Relaxed surfaces of Pt3SnBi2 (Cmcm)

Miller indices refer to the conventional cell with roughly a = 13.1 Å, b = 7.5 Å, c = 5.6 Å. A slab's termination, or an adsorbate's site, needn't be the most stable one. Unless it was free, the lattice is the bulk crystal's, which may come from another functional.

A (110) slab (8 Bi, 12 Pt and 4 Sn atoms), relaxed in RPBE with the first 8 atoms held:
24
Lattice="5.6139 0 0 0 7.5941 0 0 0 25.4484" pbc="T T F"
Pt 0 0 11.633
Pt 2.807 0 11.633
Bi 4.21 2.551 11.604
Bi 1.403 5.043 11.662
Sn 1.403 1.236 13.787
Bi 4.21 6.282 13.821
Pt 0 3.646 13.899
Pt 2.807 3.646 13.899
Bi 4.21 2.494 7.2
Sn 1.403 5.296 7.31
Pt 2.825 0.029 7.567
Pt 5.596 0.029 7.567
Pt 2.818 3.956 9.277
Pt 5.603 3.956 9.277
Bi 1.403 1.41 9.495
Sn 4.21 6.356 9.531
Sn 4.21 2.441 15.944
Pt 0.009 0.099 16.005
Pt 2.798 0.099 16.005
Bi 1.403 5.113 15.968
Pt 2.834 3.719 17.877
Pt 5.587 3.719 17.877
Bi 4.21 6.23 18.139
Bi 1.403 1.339 18.257

A (110) slab with O added as an adsorbate (8 Bi, 1 O, 12 Pt and 4 Sn atoms), relaxed in RPBE with the first 16 atoms held:
25
Lattice="5.6139 0 0 0 7.5941 0 0 0 25.4484" pbc="T T F"
Bi 1.403 1.339 5.942
Bi 4.21 6.23 6.059
Pt 2.834 3.719 6.321
Pt 5.587 3.719 6.321
Pt 0.009 0.099 8.194
Pt 2.798 0.099 8.194
Bi 1.403 5.113 8.23
Sn 4.21 2.441 8.255
Pt 0 3.646 10.3
Pt 2.807 3.646 10.3
Sn 1.403 1.236 10.412
Bi 4.21 6.282 10.377
Bi 1.403 5.043 12.537
Pt 0 0 12.565
Pt 2.807 0 12.565
Bi 4.21 2.551 12.594
Sn 4.242 6.358 14.668
Bi 1.348 1.386 14.778
Pt 2.861 3.912 14.764
Pt 0.014 3.951 14.98
Pt 2.931 0.093 16.653
Pt 0.021 7.433 16.705
Sn 1.616 5.272 16.791
Bi 4.014 2.738 17.164
O 2.413 3.945 18.09

A (110) slab with O added as an adsorbate (8 Bi, 1 O, 12 Pt and 4 Sn atoms), relaxed in RPBE with the first 16 atoms held:
25
Lattice="5.6139 0 0 0 7.5941 0 0 0 25.4484" pbc="T T F"
Bi 4.21 2.494 5.95
Sn 1.403 5.296 6.06
Pt 2.825 0.029 6.317
Pt 5.596 0.029 6.317
Pt 2.818 3.956 8.027
Pt 5.603 3.956 8.027
Bi 1.403 1.41 8.245
Sn 4.21 6.356 8.281
Pt 0 0 10.383
Pt 2.807 0 10.383
Bi 4.21 2.551 10.354
Bi 1.403 5.043 10.412
Sn 1.403 1.236 12.537
Pt 0 3.646 12.649
Pt 2.807 3.646 12.649
Bi 4.21 6.282 12.571
Pt 2.825 0.131 14.692
Sn 4.251 2.479 14.726
Bi 1.413 5.108 14.722
Pt 0.039 0.107 14.777
Pt 0.008 3.732 16.675
Pt 2.857 3.745 16.659
Bi 4.137 6.33 16.926
Bi 1.537 1.27 17.061
O 2.935 0.002 18.163

A (110) slab with O added as an adsorbate (8 Bi, 1 O, 12 Pt and 4 Sn atoms), relaxed in RPBE with the first 16 atoms held:
25
Lattice="5.6139 0 0 0 7.5941 0 0 0 25.4484" pbc="T T F"
Bi 1.403 1.339 5.942
Bi 4.21 6.23 6.059
Pt 2.834 3.719 6.321
Pt 5.587 3.719 6.321
Pt 0.009 0.099 8.194
Pt 2.798 0.099 8.194
Bi 1.403 5.113 8.23
Sn 4.21 2.441 8.255
Pt 0 3.646 10.3
Pt 2.807 3.646 10.3
Sn 1.403 1.236 10.412
Bi 4.21 6.282 10.377
Bi 1.403 5.043 12.537
Pt 0 0 12.565
Pt 2.807 0 12.565
Bi 4.21 2.551 12.594
Bi 1.403 1.444 14.731
Sn 4.21 6.368 14.68
Pt 2.837 3.945 14.876
Pt 5.584 3.945 14.876
Pt 2.834 0.041 16.65
Pt 5.587 0.041 16.65
Sn 1.403 5.28 16.84
Bi 4.21 2.554 17.111
O 1.403 3.8 18.091

A (110) slab (8 Bi, 12 Pt and 4 Sn atoms), relaxed in RPBE with the first 16 atoms held:
24
Lattice="5.6139 0 0 0 7.5941 0 0 0 25.4484" pbc="T T F"
Bi 1.403 1.339 5.942
Bi 4.21 6.23 6.059
Pt 2.834 3.719 6.321
Pt 5.587 3.719 6.321
Pt 0.009 0.099 8.194
Pt 2.798 0.099 8.194
Bi 1.403 5.113 8.23
Sn 4.21 2.441 8.255
Pt 0 3.646 10.3
Pt 2.807 3.646 10.3
Sn 1.403 1.236 10.412
Bi 4.21 6.282 10.377
Bi 1.403 5.043 12.537
Pt 0 0 12.565
Pt 2.807 0 12.565
Bi 4.21 2.551 12.594
Bi 1.404 1.417 14.696
Sn 4.211 6.35 14.66
Pt 2.819 3.957 14.923
Pt 5.604 3.954 14.922
Pt 2.825 0.03 16.617
Pt 5.594 0.031 16.614
Sn 1.4 5.303 16.893
Bi 4.209 2.495 16.996
